Relaxed structures from a DFT study of an adlayer of Al(CH3) on Ir(111)

They can include metastable forms and reference structures, such as a clean host or a free molecule. Learned potentials proposed many of the starting structures, and made any amorphous part.

A slab (Al12C12H36Ir96), relaxed in rev-vdW-DF2 with the first 64 atoms held:
156
Lattice="10.9144 0 0 -5.4572 9.4522 0 0 0 30" pbc="T T F"
Ir 1.364 0.788 6
Ir 4.093 0.788 6
Ir 6.822 0.788 6
Ir 9.55 0.788 6
Ir 0 3.151 6
Ir 2.729 3.151 6
Ir 5.457 3.151 6
Ir 8.186 3.151 6
Ir -1.364 5.514 6
Ir 1.364 5.514 6
Ir 4.093 5.514 6
Ir 6.822 5.514 6
Ir -2.729 7.877 6
Ir 0 7.877 6
Ir 2.729 7.877 6
Ir 5.457 7.877 6
Ir 0 0 8.228
Ir 2.729 0 8.228
Ir 5.457 0 8.228
Ir 8.186 0 8.228
Ir -1.364 2.363 8.228
Ir 1.364 2.363 8.228
Ir 4.093 2.363 8.228
Ir 6.822 2.363 8.228
Ir -2.729 4.726 8.228
Ir 0 4.726 8.228
Ir 2.729 4.726 8.228
Ir 5.457 4.726 8.228
Ir -4.093 7.089 8.228
Ir -1.364 7.089 8.228
Ir 1.364 7.089 8.228
Ir 4.093 7.089 8.228
Ir 0 1.575 10.456
Ir 2.729 1.575 10.456
Ir 5.457 1.575 10.456
Ir 8.186 1.575 10.456
Ir -1.364 3.938 10.456
Ir 1.364 3.938 10.456
Ir 4.093 3.938 10.456
Ir 6.822 3.938 10.456
Ir -2.729 6.301 10.456
Ir 0 6.301 10.456
Ir 2.729 6.301 10.456
Ir 5.457 6.301 10.456
Ir -4.093 8.665 10.456
Ir -1.364 8.665 10.456
Ir 1.364 8.665 10.456
Ir 4.093 8.665 10.456
Ir 1.364 0.788 12.684
Ir 4.093 0.788 12.684
Ir 6.822 0.788 12.684
Ir 9.55 0.788 12.684
Ir 0 3.151 12.684
Ir 2.729 3.151 12.684
Ir 5.457 3.151 12.684
Ir 8.186 3.151 12.684
Ir -1.364 5.514 12.684
Ir 1.364 5.514 12.684
Ir 4.093 5.514 12.684
Ir 6.822 5.514 12.684
Ir -2.729 7.877 12.684
Ir 0 7.877 12.684
Ir 2.729 7.877 12.684
Ir 5.457 7.877 12.684
Ir 0.017 0.012 14.883
Ir 5.468 0.005 14.922
Ir 1.363 2.342 14.882
Ir 4.097 2.362 14.888
Ir 6.824 2.351 14.923
Ir 9.544 2.367 14.912
Ir -2.718 4.73 14.923
Ir 0.003 4.726 14.924
Ir 2.747 4.741 14.888
Ir 5.465 4.722 14.895
Ir -4.091 7.087 14.887
Ir -1.364 7.076 14.92
Ir 1.358 7.093 14.923
Ir 4.09 7.065 14.889
Ir -2.721 9.448 14.89
Ir 2.73 9.45 14.924
Ir 1.434 3.899 17.02
Ir 4.16 8.625 17.022
Ir 6.815 3.941 17.089
Ir -1.38 8.668 17.083
Ir 0.031 1.558 17.196
Ir 2.709 1.563 17.159
Ir 4.095 3.964 17.172
Ir 2.757 6.285 17.239
Ir 5.436 6.287 17.172
Ir -4.093 8.688 17.158
Ir 5.413 1.61 17.26
Ir 8.214 1.575 17.253
Ir -1.348 3.916 17.255
Ir -2.781 6.324 17.255
Ir 0.026 6.301 17.261
Ir 1.379 8.642 17.257
Al 0.262 4.582 18.986
Al 2.977 9.307 18.986
Al 5.402 0.002 19.088
Al 1.391 0.774 19.137
Al 6.816 2.333 19.149
Al 3.783 2.53 19.127
Al -2.713 4.745 19.137
Al -1.398 7.108 19.104
Al 6.52 7.278 19.127
Al -1.185 2.262 19.199
Al 4.134 5.49 19.169
Al 1.519 7.003 19.235
H 5.833 3.576 20.423
H 6.647 5.001 20.437
C 6.877 3.923 20.509
H 1.27 3.135 20.632
H 2.081 4.678 20.618
H 3.843 7.677 20.584
C -1.173 8.564 20.623
H 4.743 9.168 20.625
H 4.053 0.19 20.675
C 1.101 4.209 20.684
H -2.218 8.207 20.668
C 3.735 8.757 20.673
C 6.584 1.082 20.834
C -1.723 5.609 20.825
H 6.557 0 21.006
H -0.802 6.158 21.051
C 1.394 0.775 21.162
C -1.278 2.318 21.232
C 3.834 2.501 21.165
H -1.464 4.61 21.194
C 4.208 5.454 21.222
C 6.58 7.257 21.167
H 7.562 1.337 21.257
C 1.435 7.06 21.273
H 5.833 1.51 21.502
H 2.948 3.018 21.534
H 7.191 3.735 21.545
H -2.483 6.01 21.499
H 5.695 7.777 21.534
H 0.525 0.284 21.6
H 2.265 0.262 21.572
H 3.807 1.514 21.635
H 1.41 1.775 21.595
H 8.768 2.858 21.614
H 4.682 3.021 21.615
H 0.649 4.468 21.645
H 5.088 4.939 21.604
H 6.545 6.267 21.626
H -3.488 7.77 21.632
H -0.69 8.287 21.567
H 3.281 8.992 21.64
H 9.598 1.318 21.665
H -0.4 2.794 21.668
H 3.361 4.94 21.678
H 4.244 6.447 21.672
H 0.593 6.526 21.721
H 2.323 6.576 21.677
H 1.429 8.06 21.715

A slab (Al12C12H36Ir96), relaxed in rev-vdW-DF2 with the first 64 atoms held:
156
Lattice="10.9144 0 0 -5.4572 9.4522 0 0 0 30" pbc="T T F"
Ir 1.364 0.788 6
Ir 4.093 0.788 6
Ir 6.822 0.788 6
Ir 9.55 0.788 6
Ir 0 3.151 6
Ir 2.729 3.151 6
Ir 5.457 3.151 6
Ir 8.186 3.151 6
Ir -1.364 5.514 6
Ir 1.364 5.514 6
Ir 4.093 5.514 6
Ir 6.822 5.514 6
Ir -2.729 7.877 6
Ir 0 7.877 6
Ir 2.729 7.877 6
Ir 5.457 7.877 6
Ir 0 0 8.228
Ir 2.729 0 8.228
Ir 5.457 0 8.228
Ir 8.186 0 8.228
Ir -1.364 2.363 8.228
Ir 1.364 2.363 8.228
Ir 4.093 2.363 8.228
Ir 6.822 2.363 8.228
Ir -2.729 4.726 8.228
Ir 0 4.726 8.228
Ir 2.729 4.726 8.228
Ir 5.457 4.726 8.228
Ir -4.093 7.089 8.228
Ir -1.364 7.089 8.228
Ir 1.364 7.089 8.228
Ir 4.093 7.089 8.228
Ir 0 1.575 10.456
Ir 2.729 1.575 10.456
Ir 5.457 1.575 10.456
Ir 8.186 1.575 10.456
Ir -1.364 3.938 10.456
Ir 1.364 3.938 10.456
Ir 4.093 3.938 10.456
Ir 6.822 3.938 10.456
Ir -2.729 6.301 10.456
Ir 0 6.301 10.456
Ir 2.729 6.301 10.456
Ir 5.457 6.301 10.456
Ir -4.093 8.665 10.456
Ir -1.364 8.665 10.456
Ir 1.364 8.665 10.456
Ir 4.093 8.665 10.456
Ir 1.364 0.788 12.684
Ir 4.093 0.788 12.684
Ir 6.822 0.788 12.684
Ir 9.55 0.788 12.684
Ir 0 3.151 12.684
Ir 2.729 3.151 12.684
Ir 5.457 3.151 12.684
Ir 8.186 3.151 12.684
Ir -1.364 5.514 12.684
Ir 1.364 5.514 12.684
Ir 4.093 5.514 12.684
Ir 6.822 5.514 12.684
Ir -2.729 7.877 12.684
Ir 0 7.877 12.684
Ir 2.729 7.877 12.684
Ir 5.457 7.877 12.684
Ir 2.731 0.001 14.888
Ir 8.188 0.001 14.888
Ir -1.352 2.365 14.92
Ir 1.362 2.365 14.923
Ir 4.105 2.365 14.92
Ir 6.819 2.365 14.923
Ir 0 4.72 14.923
Ir 2.731 4.714 14.92
Ir 5.457 4.72 14.923
Ir 8.188 4.714 14.92
Ir -4.07 7.09 14.891
Ir -1.379 7.091 14.89
Ir 1.387 7.09 14.891
Ir 4.079 7.091 14.89
Ir -5.453 9.451 14.884
Ir 0.004 9.451 14.884
Ir 0.007 6.357 17.025
Ir 5.464 6.357 17.025
Ir 2.743 1.547 17.088
Ir 8.2 1.547 17.088
Ir 0.015 1.502 17.233
Ir 5.472 1.502 17.233
Ir -2.719 6.313 17.207
Ir 2.738 6.313 17.207
Ir -4.056 8.636 17.166
Ir -1.377 8.641 17.157
Ir 1.402 8.636 17.165
Ir 4.08 8.641 17.157
Ir -1.362 3.942 17.279
Ir 1.384 3.946 17.267
Ir 4.096 3.942 17.278
Ir 6.841 3.946 17.266
Al 0.018 5.034 19.006
Al 5.476 5.033 19.006
Al 1.368 2.307 19.112
Al 4.122 2.304 19.119
Al 6.826 2.307 19.111
Al 9.579 2.304 19.119
Al -2.711 7.897 19.141
Al 2.746 7.897 19.141
Al 0.011 9.059 19.115
Al 5.468 9.059 19.116
Al -2.714 4.886 19.222
Al 2.744 4.887 19.221
H 1.909 1 20.627
H 3.559 1.013 20.617
H 7.367 1 20.627
H 9.017 1.014 20.618
C 2.728 1.738 20.596
C 8.185 1.738 20.596
H 0.865 6.547 20.717
H 6.323 6.547 20.715
C 0 2.703 20.789
C 5.457 2.703 20.788
C 0.041 5.839 20.772
C 5.499 5.84 20.771
H -0.878 6.419 20.829
H 4.58 6.42 20.828
H 0.813 3.384 21.049
H 6.27 3.385 21.049
H -0.863 3.295 21.108
H 4.594 3.295 21.107
C 0.008 9.107 21.148
C 5.465 9.107 21.148
C -2.712 7.974 21.169
C 2.745 7.974 21.169
C -2.706 4.795 21.262
C 2.752 4.795 21.262
H 0.06 1.861 21.479
H 5.518 1.861 21.479
H -0.019 8.078 21.506
H 5.438 8.078 21.506
H 0.89 0.1 21.613
H 4.606 0.145 21.611
H 6.348 0.1 21.613
H 10.063 0.144 21.611
H 2.732 2.268 21.555
H 8.189 2.268 21.556
H -3.599 7.529 21.618
H -1.856 7.473 21.62
H 1.858 7.529 21.618
H 3.601 7.473 21.62
H -2.682 8.993 21.552
H 2.776 8.993 21.552
H 1.989 4.161 21.721
H 7.445 4.162 21.721
H -1.755 4.477 21.697
H 3.703 4.478 21.696
H 0.143 5.249 21.685
H 5.601 5.251 21.685
H -2.879 5.789 21.67
H 2.577 5.789 21.67

A slab (Al13C13H39Ir96), relaxed in rev-vdW-DF2 with the first 64 atoms held:
161
Lattice="10.9144 0 0 -5.4572 9.4522 0 0 0 30" pbc="T T F"
Ir 1.364 0.788 6
Ir 4.093 0.788 6
Ir 6.822 0.788 6
Ir 9.55 0.788 6
Ir 0 3.151 6
Ir 2.729 3.151 6
Ir 5.457 3.151 6
Ir 8.186 3.151 6
Ir -1.364 5.514 6
Ir 1.364 5.514 6
Ir 4.093 5.514 6
Ir 6.822 5.514 6
Ir -2.729 7.877 6
Ir 0 7.877 6
Ir 2.729 7.877 6
Ir 5.457 7.877 6
Ir 0 0 8.228
Ir 2.729 0 8.228
Ir 5.457 0 8.228
Ir 8.186 0 8.228
Ir -1.364 2.363 8.228
Ir 1.364 2.363 8.228
Ir 4.093 2.363 8.228
Ir 6.822 2.363 8.228
Ir -2.729 4.726 8.228
Ir 0 4.726 8.228
Ir 2.729 4.726 8.228
Ir 5.457 4.726 8.228
Ir -4.093 7.089 8.228
Ir -1.364 7.089 8.228
Ir 1.364 7.089 8.228
Ir 4.093 7.089 8.228
Ir 0 1.575 10.456
Ir 2.729 1.575 10.456
Ir 5.457 1.575 10.456
Ir 8.186 1.575 10.456
Ir -1.364 3.938 10.456
Ir 1.364 3.938 10.456
Ir 4.093 3.938 10.456
Ir 6.822 3.938 10.456
Ir -2.729 6.301 10.456
Ir 0 6.301 10.456
Ir 2.729 6.301 10.456
Ir 5.457 6.301 10.456
Ir -4.093 8.665 10.456
Ir -1.364 8.665 10.456
Ir 1.364 8.665 10.456
Ir 4.093 8.665 10.456
Ir 1.364 0.788 12.684
Ir 4.093 0.788 12.684
Ir 6.822 0.788 12.684
Ir 9.55 0.788 12.684
Ir 0 3.151 12.684
Ir 2.729 3.151 12.684
Ir 5.457 3.151 12.684
Ir 8.186 3.151 12.684
Ir -1.364 5.514 12.684
Ir 1.364 5.514 12.684
Ir 4.093 5.514 12.684
Ir 6.822 5.514 12.684
Ir -2.729 7.877 12.684
Ir 0 7.877 12.684
Ir 2.729 7.877 12.684
Ir 5.457 7.877 12.684
Ir 0.029 0.009 14.878
Ir 5.464 0.006 14.892
Ir 8.197 0.003 14.889
Ir 4.105 2.348 14.893
Ir -1.361 2.369 14.909
Ir 1.368 2.37 14.92
Ir 6.809 2.369 14.905
Ir -2.73 4.733 14.916
Ir 0.007 4.728 14.938
Ir 2.732 4.715 14.921
Ir 5.472 4.704 14.904
Ir -4.08 7.076 14.886
Ir -1.372 7.095 14.921
Ir 1.357 7.067 14.906
Ir 4.095 7.064 14.88
Ir -2.705 9.448 14.902
Ir 4.124 8.658 17.045
Ir 2.715 1.56 17.121
Ir 8.2 1.57 17.118
Ir -1.353 3.932 17.144
Ir 4.094 3.914 17.115
Ir 5.435 6.285 17.097
Ir 1.417 8.636 17.075
Ir -4.09 8.669 17.107
Ir 6.823 3.947 17.207
Ir -0.002 6.307 17.204
Ir -1.336 8.694 17.157
Ir 0.006 1.557 17.282
Ir 5.476 1.569 17.317
Ir 1.371 3.943 17.268
Ir -2.752 6.326 17.264
Ir 2.747 6.281 17.292
Al 1.538 0.645 19.107
Al 9.43 0.737 19.097
Al 3.882 2.405 19.095
Al -2.648 4.725 19.128
Al 4.31 5.321 19.097
Al -1.4 7.204 19.12
Al 6.513 7.227 19.068
Al 2.821 7.977 19.068
Al 0.244 9.336 19.113
Al 6.926 2.385 19.164
Al -0.097 3.189 19.161
Al 1.27 5.608 19.212
C 4.061 5.047 21.04
C 5.979 7.181 20.973
C -1.646 7.827 20.99
H -1.663 8.917 21.019
C 0.921 9.097 20.989
C 1.256 0.506 21.082
C 3.767 2.141 21.058
C -0.148 3.107 21.144
C -2.475 5.013 21.09
H 4.988 7.656 21.062
H 7.367 0.088 21.151
C 6.915 2.52 21.158
H 3.219 4.388 21.226
C 1.218 5.785 21.211
H 1.015 8.029 21.191
H 0.226 0.172 21.268
H -1.587 5.594 21.341
H 5.884 6.159 21.325
H 3.79 1.089 21.358
H 2.832 2.56 21.443
H -2.603 7.466 21.357
H -0.723 2.252 21.529
H 0.874 3.024 21.521
H 6.623 3.519 21.494
H 4.945 4.58 21.491
H 7.577 5.545 21.498
H -3.488 9.249 21.5
H 1.41 1.468 21.555
H 6.222 1.808 21.594
H 7.908 2.291 21.572
H 4.57 2.647 21.59
H -0.548 4.009 21.592
H 8.52 4.07 21.62
H 3.869 5.983 21.572
H 0.224 6.07 21.569
H 1.933 6.528 21.582
H 1.474 4.848 21.711
H -0.892 7.503 21.71
H -4.28 7.681 21.68
H 5.697 0.041 21.755
H 9.245 0.802 23.179
H 4.171 8.513 23.189
C 9.814 0.017 23.704
Al 0.822 0.432 23.897
H 2.375 2.529 23.873
H -3.653 7.443 23.912
H -2.34 8.646 23.88
H 0.674 3.047 24.021
C 1.398 2.272 24.316
C -3.348 8.437 24.274
H 3.898 9.378 24.706
H 1.531 2.358 25.41
H -3.236 8.352 25.37

A slab (Al13C13H39Ir96), relaxed in rev-vdW-DF2 with the first 64 atoms held:
161
Lattice="10.9144 0 0 -5.4572 9.4522 0 0 0 30" pbc="T T F"
Ir 1.364 0.788 6
Ir 4.093 0.788 6
Ir 6.822 0.788 6
Ir 9.55 0.788 6
Ir 0 3.151 6
Ir 2.729 3.151 6
Ir 5.457 3.151 6
Ir 8.186 3.151 6
Ir -1.364 5.514 6
Ir 1.364 5.514 6
Ir 4.093 5.514 6
Ir 6.822 5.514 6
Ir -2.729 7.877 6
Ir 0 7.877 6
Ir 2.729 7.877 6
Ir 5.457 7.877 6
Ir 0 0 8.228
Ir 2.729 0 8.228
Ir 5.457 0 8.228
Ir 8.186 0 8.228
Ir -1.364 2.363 8.228
Ir 1.364 2.363 8.228
Ir 4.093 2.363 8.228
Ir 6.822 2.363 8.228
Ir -2.729 4.726 8.228
Ir 0 4.726 8.228
Ir 2.729 4.726 8.228
Ir 5.457 4.726 8.228
Ir -4.093 7.089 8.228
Ir -1.364 7.089 8.228
Ir 1.364 7.089 8.228
Ir 4.093 7.089 8.228
Ir 0 1.575 10.456
Ir 2.729 1.575 10.456
Ir 5.457 1.575 10.456
Ir 8.186 1.575 10.456
Ir -1.364 3.938 10.456
Ir 1.364 3.938 10.456
Ir 4.093 3.938 10.456
Ir 6.822 3.938 10.456
Ir -2.729 6.301 10.456
Ir 0 6.301 10.456
Ir 2.729 6.301 10.456
Ir 5.457 6.301 10.456
Ir -4.093 8.665 10.456
Ir -1.364 8.665 10.456
Ir 1.364 8.665 10.456
Ir 4.093 8.665 10.456
Ir 1.364 0.788 12.684
Ir 4.093 0.788 12.684
Ir 6.822 0.788 12.684
Ir 9.55 0.788 12.684
Ir 0 3.151 12.684
Ir 2.729 3.151 12.684
Ir 5.457 3.151 12.684
Ir 8.186 3.151 12.684
Ir -1.364 5.514 12.684
Ir 1.364 5.514 12.684
Ir 4.093 5.514 12.684
Ir 6.822 5.514 12.684
Ir -2.729 7.877 12.684
Ir 0 7.877 12.684
Ir 2.729 7.877 12.684
Ir 5.457 7.877 12.684
Ir 0.029 0.009 14.878
Ir 5.464 0.006 14.892
Ir 8.197 0.003 14.889
Ir 4.105 2.348 14.893
Ir -1.361 2.369 14.909
Ir 1.368 2.37 14.92
Ir 6.809 2.369 14.905
Ir -2.73 4.733 14.916
Ir 0.007 4.728 14.938
Ir 2.732 4.715 14.921
Ir 5.472 4.704 14.905
Ir -4.08 7.076 14.886
Ir -1.372 7.095 14.921
Ir 1.357 7.067 14.905
Ir 4.095 7.064 14.88
Ir -2.705 9.448 14.902
Ir 4.123 8.658 17.044
Ir 2.716 1.56 17.121
Ir 8.2 1.57 17.118
Ir -1.354 3.932 17.144
Ir 4.094 3.914 17.116
Ir 5.435 6.285 17.097
Ir 1.417 8.636 17.075
Ir -4.09 8.669 17.107
Ir 6.822 3.947 17.207
Ir -0.002 6.307 17.203
Ir -1.336 8.695 17.157
Ir 0.006 1.557 17.281
Ir 5.476 1.569 17.317
Ir 1.371 3.943 17.269
Ir -2.752 6.326 17.264
Ir 2.747 6.281 17.292
Al 1.538 0.646 19.107
Al 9.43 0.736 19.096
Al 3.882 2.405 19.096
Al -2.649 4.725 19.128
Al 4.309 5.322 19.097
Al -1.399 7.204 19.119
Al 6.512 7.228 19.069
Al 2.821 7.977 19.068
Al 0.244 9.335 19.113
Al 6.927 2.384 19.164
Al -0.098 3.189 19.16
Al 1.27 5.607 19.212
C 4.06 5.05 21.04
C 5.979 7.184 20.974
C -1.645 7.829 20.988
H -1.662 8.919 21.016
C 0.922 9.096 20.989
C 1.258 0.508 21.082
C 3.768 2.143 21.059
C -0.153 3.104 21.143
C -2.478 5.015 21.09
H 4.989 7.66 21.064
H 7.369 0.088 21.15
C 6.915 2.52 21.159
H 3.218 4.391 21.226
C 1.214 5.782 21.211
H 1.017 8.028 21.19
H 0.229 0.173 21.27
H -1.59 5.596 21.342
H 5.882 6.162 21.326
H 3.792 1.091 21.36
H 2.834 2.563 21.444
H -2.604 7.469 21.354
H -0.729 2.249 21.527
H 0.868 3.021 21.522
H 6.622 3.518 21.494
H 4.943 4.583 21.493
H 7.574 5.548 21.497
H -3.486 9.251 21.5
H 1.414 1.469 21.555
H 6.223 1.807 21.594
H 7.908 2.292 21.573
H 4.571 2.651 21.59
H -0.554 4.006 21.591
H 8.515 4.073 21.621
H 3.867 5.987 21.57
H 0.22 6.067 21.568
H 1.93 6.524 21.584
H 1.469 4.845 21.71
H -0.892 7.504 21.71
H -4.279 7.683 21.681
H 5.699 0.038 21.756
H 9.261 0.701 23.126
H 4.222 8.426 23.262
C 4.381 9.419 23.713
Al 0.834 0.438 23.898
H 2.322 2.581 23.872
H -3.555 7.483 23.894
H -2.286 8.733 23.883
H 0.607 3.047 24.019
C 1.354 2.294 24.315
C -3.288 8.484 24.268
H 3.91 9.39 24.712
H 1.484 2.385 25.408
H -3.18 8.39 25.364

A slab (Al13C13H39Ir96), relaxed in rev-vdW-DF2 with the first 64 atoms held:
161
Lattice="10.9144 0 0 -5.4572 9.4522 0 0 0 30" pbc="T T F"
Ir 1.364 0.788 6
Ir 4.093 0.788 6
Ir 6.822 0.788 6
Ir 9.55 0.788 6
Ir 0 3.151 6
Ir 2.729 3.151 6
Ir 5.457 3.151 6
Ir 8.186 3.151 6
Ir -1.364 5.514 6
Ir 1.364 5.514 6
Ir 4.093 5.514 6
Ir 6.822 5.514 6
Ir -2.729 7.877 6
Ir 0 7.877 6
Ir 2.729 7.877 6
Ir 5.457 7.877 6
Ir 0 0 8.228
Ir 2.729 0 8.228
Ir 5.457 0 8.228
Ir 8.186 0 8.228
Ir -1.364 2.363 8.228
Ir 1.364 2.363 8.228
Ir 4.093 2.363 8.228
Ir 6.822 2.363 8.228
Ir -2.729 4.726 8.228
Ir 0 4.726 8.228
Ir 2.729 4.726 8.228
Ir 5.457 4.726 8.228
Ir -4.093 7.089 8.228
Ir -1.364 7.089 8.228
Ir 1.364 7.089 8.228
Ir 4.093 7.089 8.228
Ir 0 1.575 10.456
Ir 2.729 1.575 10.456
Ir 5.457 1.575 10.456
Ir 8.186 1.575 10.456
Ir -1.364 3.938 10.456
Ir 1.364 3.938 10.456
Ir 4.093 3.938 10.456
Ir 6.822 3.938 10.456
Ir -2.729 6.301 10.456
Ir 0 6.301 10.456
Ir 2.729 6.301 10.456
Ir 5.457 6.301 10.456
Ir -4.093 8.665 10.456
Ir -1.364 8.665 10.456
Ir 1.364 8.665 10.456
Ir 4.093 8.665 10.456
Ir 1.364 0.788 12.684
Ir 4.093 0.788 12.684
Ir 6.822 0.788 12.684
Ir 9.55 0.788 12.684
Ir 0 3.151 12.684
Ir 2.729 3.151 12.684
Ir 5.457 3.151 12.684
Ir 8.186 3.151 12.684
Ir -1.364 5.514 12.684
Ir 1.364 5.514 12.684
Ir 4.093 5.514 12.684
Ir 6.822 5.514 12.684
Ir -2.729 7.877 12.684
Ir 0 7.877 12.684
Ir 2.729 7.877 12.684
Ir 5.457 7.877 12.684
Ir 2.75 0.016 14.873
Ir 5.471 0.021 14.896
Ir 8.181 0.017 14.909
Ir 10.906 0.01 14.865
Ir -1.37 2.372 14.914
Ir 1.37 2.384 14.912
Ir 4.112 2.372 14.937
Ir 0.002 4.719 14.916
Ir 2.736 4.718 14.935
Ir 5.456 4.691 14.898
Ir 8.18 4.69 14.893
Ir -1.366 7.09 14.869
Ir 1.392 7.1 14.898
Ir 4.088 7.09 14.902
Ir 6.828 7.075 14.872
Ir 6.822 2.365 14.956
Ir 0.006 6.34 17.027
Ir 5.467 6.292 17.04
Ir 0.04 1.549 17.12
Ir 2.71 1.557 17.127
Ir -2.709 6.281 17.062
Ir -1.369 8.633 17.107
Ir -4.074 8.666 17.089
Ir 8.223 1.541 17.184
Ir 1.371 3.937 17.215
Ir 2.724 6.326 17.224
Ir 1.38 8.64 17.19
Ir 4.121 8.662 17.151
Ir 5.456 1.521 17.316
Ir -1.361 3.944 17.294
Ir 4.075 3.945 17.329
Ir 6.822 3.944 17.352
Al 0.021 4.948 19.037
Al -2.664 7.743 19.006
Al 5.542 7.754 18.985
Al 1.372 0.844 19.114
Al -1.183 2.186 19.106
Al 3.927 2.222 19.144
Al 2.741 8.012 19.139
Al 6.912 2.193 19.183
Al 2.662 4.841 19.218
Al -2.721 4.925 19.217
Al 5.428 4.969 19.153
Al -0.06 9.071 19.158
C -0.086 6.052 20.645
H -0.977 6.689 20.581
H 0.779 6.717 20.552
C -0.665 2.436 21.013
C 1.288 0.198 21.059
C 3.568 2.158 21.089
H 0.403 2.688 21.088
C 5.277 5.589 21.053
C 3.102 8.369 21.067
H 8.647 0.009 21.163
C 7.052 2.161 21.167
C 2.414 4.875 21.221
C -2.763 5.144 21.232
H 4.33 6.106 21.208
C -0.227 8.996 21.159
H -5.102 9.089 21.24
H 2.582 2.572 21.307
H 6.076 6.294 21.305
H -3.338 8.958 21.268
H 4.058 7.955 21.413
H -1.212 8.598 21.444
H 3.577 1.136 21.463
H 7.134 1.132 21.525
H 7.924 2.697 21.537
H -1.207 3.26 21.481
H 1.528 4.31 21.536
H -2.876 6.209 21.486
H 5.335 0.518 21.634
H -0.84 1.544 21.628
H 6.17 2.609 21.643
H -0.062 5.601 21.642
H 2.288 5.902 21.581
H 0.508 8.33 21.616
H 4.295 2.735 21.675
H 3.266 4.452 21.747
H 7.334 4.604 21.707
H -1.835 4.822 21.705
H 1.329 1.04 21.765
H 5.32 4.765 21.784
H 2.346 8.033 21.79
H -2.463 7.589 23.534
H 5.108 7.599 23.651
H 4.229 9.146 23.768
H 2.275 2.529 23.883
H 0.492 2.558 23.883
H -1.544 9.081 23.86
Al 1.343 0.094 24.039
C -2.442 8.51 24.14
C 5.089 8.579 24.157
C 1.376 2.049 24.3
H -2.294 8.182 25.185
H 4.872 8.373 25.221
H 1.379 2.268 25.383

A slab (Al13C13H39Ir96), relaxed in rev-vdW-DF2 with the first 64 atoms held:
161
Lattice="10.9144 0 0 -5.4572 9.4522 0 0 0 30" pbc="T T F"
Ir 1.364 0.788 6
Ir 4.093 0.788 6
Ir 6.822 0.788 6
Ir 9.55 0.788 6
Ir 0 3.151 6
Ir 2.729 3.151 6
Ir 5.457 3.151 6
Ir 8.186 3.151 6
Ir -1.364 5.514 6
Ir 1.364 5.514 6
Ir 4.093 5.514 6
Ir 6.822 5.514 6
Ir -2.729 7.877 6
Ir 0 7.877 6
Ir 2.729 7.877 6
Ir 5.457 7.877 6
Ir 0 0 8.228
Ir 2.729 0 8.228
Ir 5.457 0 8.228
Ir 8.186 0 8.228
Ir -1.364 2.363 8.228
Ir 1.364 2.363 8.228
Ir 4.093 2.363 8.228
Ir 6.822 2.363 8.228
Ir -2.729 4.726 8.228
Ir 0 4.726 8.228
Ir 2.729 4.726 8.228
Ir 5.457 4.726 8.228
Ir -4.093 7.089 8.228
Ir -1.364 7.089 8.228
Ir 1.364 7.089 8.228
Ir 4.093 7.089 8.228
Ir 0 1.575 10.456
Ir 2.729 1.575 10.456
Ir 5.457 1.575 10.456
Ir 8.186 1.575 10.456
Ir -1.364 3.938 10.456
Ir 1.364 3.938 10.456
Ir 4.093 3.938 10.456
Ir 6.822 3.938 10.456
Ir -2.729 6.301 10.456
Ir 0 6.301 10.456
Ir 2.729 6.301 10.456
Ir 5.457 6.301 10.456
Ir -4.093 8.665 10.456
Ir -1.364 8.665 10.456
Ir 1.364 8.665 10.456
Ir 4.093 8.665 10.456
Ir 1.364 0.788 12.684
Ir 4.093 0.788 12.684
Ir 6.822 0.788 12.684
Ir 9.55 0.788 12.684
Ir 0 3.151 12.684
Ir 2.729 3.151 12.684
Ir 5.457 3.151 12.684
Ir 8.186 3.151 12.684
Ir -1.364 5.514 12.684
Ir 1.364 5.514 12.684
Ir 4.093 5.514 12.684
Ir 6.822 5.514 12.684
Ir -2.729 7.877 12.684
Ir 0 7.877 12.684
Ir 2.729 7.877 12.684
Ir 5.457 7.877 12.684
Ir 2.75 0.016 14.873
Ir 5.471 0.021 14.896
Ir 8.18 0.016 14.909
Ir 10.906 0.01 14.865
Ir -1.37 2.372 14.914
Ir 1.369 2.384 14.912
Ir 4.112 2.371 14.937
Ir 0.002 4.719 14.916
Ir 2.736 4.718 14.935
Ir 5.456 4.691 14.898
Ir 8.18 4.69 14.893
Ir -1.366 7.09 14.87
Ir 1.392 7.099 14.898
Ir 4.088 7.09 14.902
Ir 6.828 7.075 14.872
Ir 6.822 2.365 14.956
Ir 0.005 6.34 17.027
Ir 5.466 6.292 17.04
Ir 0.039 1.549 17.12
Ir 2.71 1.557 17.127
Ir -2.709 6.28 17.062
Ir -1.369 8.632 17.108
Ir -4.074 8.665 17.089
Ir 8.223 1.541 17.185
Ir 1.37 3.937 17.215
Ir 2.723 6.326 17.224
Ir 1.38 8.639 17.19
Ir 4.12 8.661 17.151
Ir 5.455 1.52 17.316
Ir -1.362 3.943 17.294
Ir 4.075 3.945 17.329
Ir 6.821 3.944 17.352
Al 0.02 4.949 19.037
Al -2.664 7.742 19.006
Al 5.542 7.754 18.985
Al 1.372 0.843 19.114
Al -1.183 2.185 19.107
Al 3.927 2.221 19.144
Al 2.74 8.01 19.139
Al 6.911 2.193 19.183
Al 2.661 4.84 19.218
Al -2.722 4.924 19.217
Al 5.427 4.969 19.153
Al -0.06 9.07 19.159
C -0.088 6.047 20.649
H -0.979 6.684 20.586
H 0.777 6.712 20.559
C -0.667 2.433 21.014
C 1.286 0.196 21.059
C 3.567 2.154 21.088
H 0.4 2.685 21.091
C 5.273 5.592 21.052
C 3.099 8.367 21.067
H 8.63 0.007 21.166
C 7.049 2.163 21.167
C 2.413 4.87 21.221
C -2.768 5.142 21.231
H 4.326 6.109 21.205
C -0.226 8.993 21.16
H -5.104 9.087 21.238
H 2.581 2.567 21.306
H 6.072 6.298 21.305
H -3.341 8.956 21.268
H 4.061 7.965 21.41
H -1.21 8.591 21.445
H 3.575 1.131 21.46
H 7.126 1.134 21.528
H 7.922 2.696 21.538
H -1.21 3.257 21.483
H 1.529 4.303 21.535
H -2.879 6.208 21.484
H 5.333 0.515 21.635
H -0.845 1.541 21.629
H 6.168 2.615 21.641
H -0.065 5.592 21.643
H 2.287 5.896 21.583
H 0.512 8.33 21.617
H 4.293 2.729 21.676
H 3.266 4.447 21.746
H 7.328 4.605 21.705
H -1.841 4.819 21.706
H 1.327 1.037 21.766
H 5.315 4.77 21.785
H 2.35 8.019 21.79
H -2.555 7.536 23.526
H 5.021 7.651 23.678
H -1.585 8.996 23.849
H 4.194 9.228 23.766
H 2.337 2.496 23.89
H 0.557 2.586 23.871
Al 1.32 0.095 24.04
C -2.5 8.455 24.133
C 5.035 8.639 24.166
C 1.418 2.048 24.299
H -2.358 8.12 25.177
H 4.808 8.46 25.233
H 1.416 2.268 25.381
